Relaxed structures: Cmc21 Bi2GeO5(110) on I-42d CuGaSe2(110)

2 cells of Bi2GeO5(110) on 2 of CuGaSe2(110), with [1-10] along [1-10]; the film is strained by +3.1% and −4.7% in the plane and +1.7% along its normal. The learned potential PET-MAD placed the film on the substrate, for up to three pairs of terminations. DFT then relaxed up to 6 Å on each side of the interface, with the rest of the substrate held and the rest of the film rigid, and the same atoms of each slab alone.

The interface (32 Bi, 24 Cu, 24 Ga, 16 Ge, 80 O and 48 Se atoms), relaxed in r2SCAN+rVV10:
224
Lattice="4.6083 6.4309 0 -8.9742 6.4309 0 0 0 57.6" pbc="T T F"
Se -3.401 2.473 6.689
Se -5.584 8.904 6.689
Se -7.938 5.701 7.031
Se -1.146 5.7 7.031
Cu -1.494 3.41 7.635
Ga -5.898 6.819 7.609
Ga 0.893 6.819 7.609
Cu -3.676 9.841 7.635
Cu -6.474 9.459 8.831
Cu 0.317 9.459 8.831
Se 0.098 2.423 9.043
Se -4.485 5.522 9.039
Se 2.306 5.522 9.039
Ga -2.25 6.434 9.028
Ga 4.541 6.435 9.028
Se -2.085 8.853 9.043
Ga -1.067 3.226 10.999
Se -7.863 5.647 11.019
Se -1.071 5.647 11.019
Cu -5.586 6.423 10.984
Cu 1.205 6.423 10.984
Se -5.537 8.832 10.975
Se 1.254 8.832 10.975
Ga -3.25 9.657 10.999
Cu 0 0 12.978
Se 0.021 2.399 12.993
Ga -4.487 3.215 12.978
Ga 2.304 3.215 12.978
Se -4.448 5.639 12.962
Se 2.343 5.639 12.962
Cu -2.183 6.431 12.978
Se -2.161 8.83 12.993
Se -1.07 5.615 14.94
Se -3.253 12.045 14.94
Se -3.356 2.424 14.971
Cu -1.091 3.215 14.955
Ga -5.579 6.431 14.955
Ga 1.213 6.431 14.955
Se -5.539 8.855 14.971
Cu -3.274 9.646 14.955
Ga 0 0 16.933
Se 0.039 2.424 16.918
Cu -4.487 3.215 16.933
Cu 2.304 3.215 16.933
Se -4.466 5.615 16.949
Se 2.326 5.615 16.949
Ga -2.183 6.431 16.933
Se -2.144 8.855 16.918
Ga -1.091 3.215 18.911
Se -7.843 5.639 18.927
Se -1.052 5.639 18.927
Cu -5.579 6.431 18.911
Cu 1.213 6.431 18.911
Se -5.557 8.83 18.896
Se 1.234 8.83 18.896
Ga -3.274 9.646 18.911
Cu 0 0 20.889
Se 0.021 2.399 20.904
Ga -4.487 3.215 20.889
Ga 2.304 3.215 20.889
Se -4.448 5.639 20.874
Se 2.343 5.639 20.874
Cu -2.183 6.431 20.889
Se -2.161 8.83 20.904
Se -3.356 2.424 22.882
Cu -1.091 3.215 22.867
Se -1.07 5.615 22.852
Ga -5.579 6.431 22.867
Ga 1.213 6.431 22.867
Se -5.539 8.855 22.882
Cu -3.274 9.646 22.867
Se -3.253 12.045 22.852
Ga 0.006 0.016 24.84
Se 0.085 2.442 24.764
Ga -2.196 6.488 24.809
Se -2.155 8.897 24.843
Cu -4.489 3.221 24.853
Se -4.47 5.624 24.855
Se 2.364 5.569 24.851
Cu -6.573 9.567 24.971
Ga -1.185 3.274 26.642
Se -0.935 5.677 26.744
Cu -5.652 6.63 26.723
Se 1.224 8.694 26.784
Ga -3.418 9.634 26.793
Se -7.866 5.65 26.861
Cu 1.463 6.265 26.962
Se -5.641 8.964 27.087
Cu 4.025 6.56 28.305
Se 0.199 2.404 28.377
Se -4.248 5.63 28.447
Cu -2.212 6.77 28.366
Ga -4.52 3.243 28.662
Se -2.221 9.032 28.898
Se 2.055 5.671 29.203
Ga -6.461 9.93 30.156
O -3.796 2.775 30.349
Bi -5.989 6.153 30.415
O -5.673 8.258 30.582
Bi -1.081 2.54 30.688
O -8.481 6.957 30.85
O -1.495 4.596 31.258
O 1 3.3 31.376
O -5.049 10.559 31.367
Ge -0.148 8.804 31.744
O -4.338 6.363 31.772
O -1.139 7.402 31.763
Ge -4.567 12.155 31.817
Bi 0.196 5.535 31.987
Bi -3.905 8.438 32.054
O -1.166 10.195 32.224
O 2.987 6.413 32.638
O 1.05 8.593 33.086
O -3.315 11.914 33.108
Bi 1.418 2.053 33.258
Bi -3.166 5.129 33.293
Ge 2.502 7.758 33.694
O -5.331 8.675 33.735
Ge -1.947 10.949 33.677
O -0.855 2.519 33.768
O -0.907 5.543 33.927
O -3.118 7.149 34.043
O 1.387 4.001 34.091
O -5.282 5.475 34.323
O -2.551 9.811 34.816
Bi -1.175 7.798 35.04
Bi 3.32 4.659 35.072
O 2.134 6.857 35.11
Bi -0.327 4.241 35.54
Bi -4.809 7.454 35.523
O -7.308 7.875 35.648
O -2.781 4.638 35.666
O -0.423 6.286 36.555
O -4.911 9.501 36.555
O 1.863 4.715 36.673
O -2.624 7.93 36.673
O 0.152 8.861 36.761
O -4.335 12.077 36.761
Ge -3.679 3.95 36.965
Ge -8.166 7.165 36.965
Bi 1.506 6.841 37.37
Bi -2.981 10.056 37.37
O -0.476 1.866 37.499
O -4.963 5.082 37.499
O -2.547 3.707 38.348
O -7.034 6.922 38.348
Bi 2.453 3.447 38.488
Bi -2.034 6.662 38.488
Ge -1.075 2.842 38.892
Ge -5.563 6.058 38.892
O 0.152 4.022 39.131
O -4.335 7.237 39.131
O 0.114 6.989 39.181
O -4.374 10.204 39.181
O 2.381 5.439 39.302
O -2.106 8.655 39.302
O -1.511 1.792 40.186
O -5.998 5.008 40.186
Bi -0.147 9.257 40.319
Bi -4.634 12.472 40.319
Bi 0.647 5.643 40.804
Bi -3.84 8.859 40.804
O -1.795 6.051 40.918
O -6.282 9.266 40.918
O 0.582 7.689 41.817
O -3.905 10.904 41.817
O 2.868 6.117 41.934
O -1.619 9.333 41.934
O -3.451 3.833 42.023
O -7.938 7.049 42.023
Ge -2.673 5.353 42.226
Ge -7.161 8.568 42.226
Bi -2.097 1.813 42.631
Bi -6.584 5.029 42.631
O 0.53 3.269 42.76
O -3.957 6.485 42.76
O -1.542 5.11 43.609
O -6.029 8.325 43.609
Bi 3.459 4.849 43.75
Bi -1.028 8.065 43.75
Ge -0.07 4.245 44.153
Ge -4.557 7.461 44.153
O 1.158 5.425 44.392
O 1.119 8.392 44.443
O -3.329 8.641 44.392
O -3.368 11.607 44.443
O 3.386 6.842 44.563
O -1.101 10.057 44.563
O -0.506 3.195 45.448
O -4.993 6.411 45.448
Bi -3.754 4.226 45.52
Bi -8.241 7.442 45.52
Bi 1.681 7.111 46.094
Bi -2.806 10.326 46.094
O -0.627 7.74 46.276
O -5.115 10.955 46.276
O -1.909 5.274 46.645
O -6.396 8.489 46.645
O -2.955 2.73 47.021
O -7.442 5.945 47.021
O -0.579 1.219 47.263
O -5.066 4.435 47.263
Ge -1.517 6.777 47.389
Ge -6.004 9.992 47.389
Bi -1.141 3.481 47.769
O 1.501 4.452 47.831
Bi -5.628 6.696 47.769
O -2.986 7.667 47.831
O -0.54 6.329 48.834
O -5.028 9.545 48.834
Bi -0.198 0.152 49.068
Bi -4.685 3.367 49.068
O -2.683 4.428 49.235
Ge 1.06 5.587 49.175
O 2.162 6.882 49.17
O -7.17 7.643 49.235
Ge -3.427 8.803 49.175
O -2.325 10.098 49.17
O -0.472 1.847 50.383
O -4.959 5.062 50.383
O 0.906 4.506 50.519
O -3.581 7.722 50.519
Bi 1.417 2.452 50.873
Bi -3.07 5.667 50.873

The strained slab of Cmc21 Bi2GeO5(110) alone (32 Bi, 16 Ge and 80 O atoms), relaxed in r2SCAN+rVV10:
128
Lattice="4.6083 6.4309 0 -8.9742 6.4309 0 0 0 34.56" pbc="T T F"
Bi -1.488 3.149 6.986
Bi -5.976 6.364 6.987
O -3.604 2.965 7.319
O -8.091 6.179 7.32
O -1.517 5.124 7.482
O -6.005 8.339 7.484
O -0.207 3.174 8.629
O -4.694 6.389 8.63
O -0.839 7.446 8.692
Ge 0.035 8.905 8.668
O -5.328 10.661 8.693
Ge -4.453 12.12 8.668
Bi 0.178 5.419 8.803
Bi -4.31 8.635 8.804
O 3.31 6.975 9.014
O -1.176 10.191 9.014
O -3.348 2.439 10.004
O -7.835 5.654 10.004
Bi 1.196 2.025 10.073
Bi -3.291 5.241 10.072
Ge 2.565 7.756 10.457
Ge -1.922 10.971 10.456
O -0.962 5.445 10.591
O -5.45 8.66 10.591
O 1.321 3.981 10.821
O -3.166 7.196 10.821
O -0.735 2.151 11.216
O -5.222 5.368 11.215
O 1.899 6.611 11.556
O -2.587 9.827 11.556
Bi 3.265 4.621 11.746
Bi -1.222 7.836 11.746
Bi -0.358 4.268 12.336
Bi -4.845 7.483 12.335
O -2.783 4.676 12.393
O -7.27 7.891 12.393
O -0.444 6.32 13.274
O -4.931 9.536 13.274
O 1.842 4.749 13.392
O -2.645 7.964 13.392
O 0.132 8.895 13.48
O -4.356 12.111 13.48
Ge -3.699 3.984 13.684
Ge -8.186 7.199 13.684
Bi 1.486 6.875 14.088
Bi -3.001 10.091 14.088
O -0.496 1.9 14.217
O -4.983 5.116 14.217
O -2.567 3.741 15.066
O -7.054 6.957 15.066
Bi 2.433 3.481 15.207
Bi -2.054 6.696 15.207
Ge -1.096 2.877 15.61
Ge -5.583 6.092 15.61
O 0.132 4.056 15.85
O -4.355 7.272 15.85
O 0.093 7.023 15.9
O -4.394 10.239 15.9
O 2.361 5.473 16.02
O -2.126 8.689 16.02
O -1.532 1.827 16.905
O -6.019 5.042 16.905
Bi 4.32 6.076 17.037
Bi -0.167 9.291 17.037
Bi 0.626 5.678 17.522
Bi -3.861 8.893 17.522
O -1.815 6.085 17.636
O -6.302 9.3 17.636
O 0.562 7.723 18.535
O -3.925 10.939 18.535
O -3.471 3.868 18.741
O 2.848 6.152 18.653
O -7.958 7.083 18.741
O -1.639 9.367 18.653
Ge -2.694 5.387 18.945
Ge -7.181 8.602 18.945
Bi -2.117 1.848 19.35
Bi -6.604 5.063 19.35
O 0.509 3.303 19.479
O -3.978 6.519 19.479
O -1.562 5.144 20.328
O -6.049 8.36 20.328
Bi 3.439 4.884 20.468
Bi -1.048 8.099 20.468
Ge -0.09 4.28 20.872
Ge -4.577 7.495 20.872
O 1.138 5.459 21.111
O -3.349 8.675 21.111
O 1.099 8.426 21.161
O -3.388 11.642 21.161
O 3.366 6.876 21.281
O -1.121 10.092 21.281
Bi 0.713 1.045 22.238
O -0.526 3.23 22.166
Bi -3.774 4.261 22.238
O -5.013 6.445 22.166
Bi 1.661 7.145 22.813
Bi -2.827 10.361 22.813
O -0.648 7.774 22.994
O -5.135 10.989 22.994
O -1.93 5.308 23.364
O -6.417 8.524 23.364
O -2.975 2.764 23.74
O -7.462 5.98 23.74
O -0.599 1.254 23.982
O -5.086 4.469 23.982
Ge -1.537 6.811 24.108
Ge -6.024 10.027 24.108
Bi -1.161 3.515 24.488
Bi -5.648 6.73 24.488
O 1.481 4.486 24.55
O -3.006 7.702 24.55
O -0.561 6.364 25.552
O -5.048 9.579 25.552
Bi -0.218 0.186 25.786
Bi -4.705 3.402 25.786
Ge 1.04 5.622 25.894
O 2.142 6.916 25.889
Ge -3.447 8.837 25.894
O -2.345 10.132 25.889
O -2.703 4.462 25.954
O -7.19 7.678 25.954
O -0.492 1.881 27.102
O -4.979 5.097 27.102
O 0.886 4.541 27.238
O -3.601 7.756 27.238
Bi 1.397 2.486 27.592
Bi -3.09 5.702 27.592
